Relaxed structures: SrRh6Ge3Si

In SrRh6Ge3Si, one Si atom in 6 was replaced by In or Sb. All runs used one cell of 66 atoms, in which the atoms and the lattice relaxed.

SrRh6Ge3Si (P-6m2), relaxed in r2SCAN+D3(BJ)-ATM:
{"group": "P-6m2", "cell": {"a": 7.135, "c": 3.818}, "sites": [["Ge", "3k", 0.3989, 0.1995, 0.5], ["Rh", "3j", 0.5306, 0.0613, 0], ["Rh", "3k", 0.2046, 0.4092, 0.5], ["Si", "1c", "1/3", "2/3", 0], ["Sr", "1a", 0, 0, 0]]}

SrRh6Ge3Si (P-6m2), relaxed in HSE06:
{"group": "P-6m2", "cell": {"a": 7.127, "c": 3.811}, "sites": [["Ge", "3k", 0.4005, 0.2002, 0.5], ["Rh", "3j", 0.5307, 0.0614, 0], ["Rh", "3k", 0.2044, 0.4087, 0.5], ["Si", "1c", "1/3", "2/3", 0], ["Sr", "1a", 0, 0, 0]]}

In substituting for Si in SrRh6Ge3Si (P-6m2), 1 in 6, relaxed in r2SCAN:
{"group": "R32", "cell": {"a": 12.439, "c": 23.069}, "sites": [["Ge", "18f", 0.0007, 0.4688, 0.5828], ["Ge", "18f", 0.0008, 0.4667, 0.917], ["Ge", "18f", 0.0015, 0.467, 0.7496], ["In", "3b", 0, 0, 0.5], ["Rh", "9d", 0, 0.1966, 0], ["Rh", "9e", 0, 0.2089, 0.5], ["Rh", "18f", 0.0002, 0.8671, 0.4103], ["Rh", "18f", 0.0007, 0.8722, 0.0833], ["Rh", "18f", 0.0008, 0.8717, 0.25], ["Rh", "18f", 0.0011, 0.2001, 0.6678], ["Rh", "18f", 0.0032, 0.1971, 0.8334], ["Si", "3a", 0, 0, 0], ["Si", "6c", 0, 0, 0.1669], ["Si", "6c", 0, 0, 0.3313], ["Sr", "9d", 0, 0.6684, 0], ["Sr", "9e", 0, 0.6701, 0.5]]}

In substituting for Si in SrRh6Ge3Si (P-6m2), 1 in 6, relaxed in PBEsol:
{"group": "R32", "cell": {"a": 12.38, "c": 22.93}, "sites": [["Ge", "18f", 0.0006, 0.4693, 0.5828], ["Ge", "18f", 0.0007, 0.4672, 0.917], ["Ge", "18f", 0.0014, 0.4675, 0.7496], ["In", "3b", 0, 0, 0.5], ["Rh", "9d", 0, 0.1969, 0], ["Rh", "9e", 0, 0.2088, 0.5], ["Rh", "18f", 0.0002, 0.8672, 0.4104], ["Rh", "18f", 0.0006, 0.8721, 0.0833], ["Rh", "18f", 0.0007, 0.8716, 0.25], ["Rh", "18f", 0.001, 0.2002, 0.6678], ["Rh", "18f", 0.003, 0.1973, 0.8334], ["Si", "3a", 0, 0, 0], ["Si", "6c", 0, 0, 0.1669], ["Si", "6c", 0, 0, 0.3313], ["Sr", "9d", 0, 0.6685, 0], ["Sr", "9e", 0, 0.67, 0.5]]}

In substituting for Si in SrRh6Ge3Si (P-6m2), 1 in 6, relaxed in HSE06:
{"group": "R32", "cell": {"a": 12.392, "c": 22.957}, "sites": [["Ge", "18f", 0.0007, 0.468, 0.5828], ["Ge", "18f", 0.0009, 0.4658, 0.917], ["Ge", "18f", 0.0017, 0.4662, 0.7496], ["In", "3b", 0, 0, 0.5], ["Rh", "9d", 0, 0.1964, 0], ["Rh", "9e", 0, 0.2088, 0.5], ["Rh", "18f", 0.0003, 0.8662, 0.4105], ["Rh", "18f", 0.0007, 0.8717, 0.0833], ["Rh", "18f", 0.0008, 0.8712, 0.2503], ["Rh", "18f", 0.0012, 0.2002, 0.6678], ["Rh", "18f", 0.0032, 0.1968, 0.8334], ["Si", "3a", 0, 0, 0], ["Si", "6c", 0, 0, 0.167], ["Si", "6c", 0, 0, 0.3316], ["Sr", "9d", 0, 0.6684, 0], ["Sr", "9e", 0, 0.67, 0.5]]}

Sb substituting for Si in SrRh6Ge3Si (P-6m2), 1 in 6, relaxed in r2SCAN:
{"group": "R32", "cell": {"a": 12.445, "c": 23.037}, "sites": [["Ge", "18f", 0.0006, 0.4683, 0.5829], ["Ge", "18f", 0.0015, 0.4678, 0.9172], ["Ge", "18f", 0.0022, 0.4679, 0.7496], ["Rh", "9d", 0, 0.1968, 0], ["Rh", "9e", 0, 0.205, 0.5], ["Rh", "18f", 0.0001, 0.8678, 0.4117], ["Rh", "18f", 0.0001, 0.872, 0.0835], ["Rh", "18f", 0.0001, 0.8715, 0.2501], ["Rh", "18f", 0.0009, 0.1996, 0.6673], ["Rh", "18f", 0.0016, 0.1972, 0.8333], ["Sb", "3b", 0, 0, 0.5], ["Si", "3a", 0, 0, 0], ["Si", "6c", 0, 0, 0.1669], ["Si", "6c", 0, 0, 0.3314], ["Sr", "9d", 0, 0.6691, 0], ["Sr", "9e", 0, 0.6683, 0.5]]}

Sb substituting for Si in SrRh6Ge3Si (P-6m2), 1 in 6, relaxed in PBEsol:
{"group": "R32", "cell": {"a": 12.386, "c": 22.899}, "sites": [["Ge", "18f", 0.0006, 0.4688, 0.5829], ["Ge", "18f", 0.0015, 0.4683, 0.9172], ["Ge", "18f", 0.0021, 0.4683, 0.7496], ["Rh", "9d", 0, 0.197, 0], ["Rh", "9e", 0, 0.2051, 0.5], ["Rh", "18f", 0.0001, 0.872, 0.0835], ["Rh", "18f", 0.0001, 0.8678, 0.4117], ["Rh", "18f", 0.0001, 0.8714, 0.25], ["Rh", "18f", 0.0009, 0.1998, 0.6673], ["Rh", "18f", 0.0015, 0.1974, 0.8333], ["Sb", "3b", 0, 0, 0.5], ["Si", "3a", 0, 0, 0], ["Si", "6c", 0, 0, 0.1669], ["Si", "6c", 0, 0, 0.3314], ["Sr", "9d", 0, 0.6691, 0], ["Sr", "9e", 0, 0.6683, 0.5]]}

Sb substituting for Si in SrRh6Ge3Si (P-6m2), 1 in 6, relaxed in r2SCAN+D3(BJ)-ATM:
{"group": "R32", "cell": {"a": 12.407, "c": 22.979}, "sites": [["Ge", "18f", 0.0006, 0.4683, 0.5829], ["Ge", "18f", 0.0015, 0.4678, 0.9172], ["Ge", "18f", 0.0021, 0.4678, 0.7496], ["Rh", "9d", 0, 0.1967, 0], ["Rh", "9e", 0, 0.205, 0.5], ["Rh", "18f", 0.0001, 0.8675, 0.4118], ["Rh", "18f", 0.0001, 0.8718, 0.0835], ["Rh", "18f", 0.0001, 0.8713, 0.2501], ["Rh", "18f", 0.0009, 0.1995, 0.6674], ["Rh", "18f", 0.0016, 0.1971, 0.8333], ["Sb", "3b", 0, 0, 0.5], ["Si", "3a", 0, 0, 0], ["Si", "6c", 0, 0, 0.1669], ["Si", "6c", 0, 0, 0.3314], ["Sr", "9d", 0, 0.669, 0], ["Sr", "9e", 0, 0.6683, 0.5]]}

Sb substituting for Si in SrRh6Ge3Si (P-6m2), 1 in 6, relaxed in HSE06:
{"group": "R32", "cell": {"a": 12.394, "c": 22.931}, "sites": [["Ge", "18f", 0.0007, 0.4675, 0.5828], ["Ge", "18f", 0.0016, 0.4669, 0.9172], ["Ge", "18f", 0.0023, 0.467, 0.7497], ["Rh", "9d", 0, 0.1968, 0], ["Rh", "9e", 0, 0.2044, 0.5], ["Rh", "18f", 0.0001, 0.8716, 0.0834], ["Rh", "18f", 0.0001, 0.8672, 0.4119], ["Rh", "18f", 0.0002, 0.8711, 0.2505], ["Rh", "18f", 0.001, 0.1998, 0.6672], ["Rh", "18f", 0.0015, 0.1967, 0.8332], ["Sb", "3b", 0, 0, 0.5], ["Si", "3a", 0, 0, 0], ["Si", "6c", 0, 0, 0.1671], ["Si", "6c", 0, 0, 0.3316], ["Sr", "9d", 0, 0.6693, 0], ["Sr", "9e", 0, 0.6681, 0.5]]}
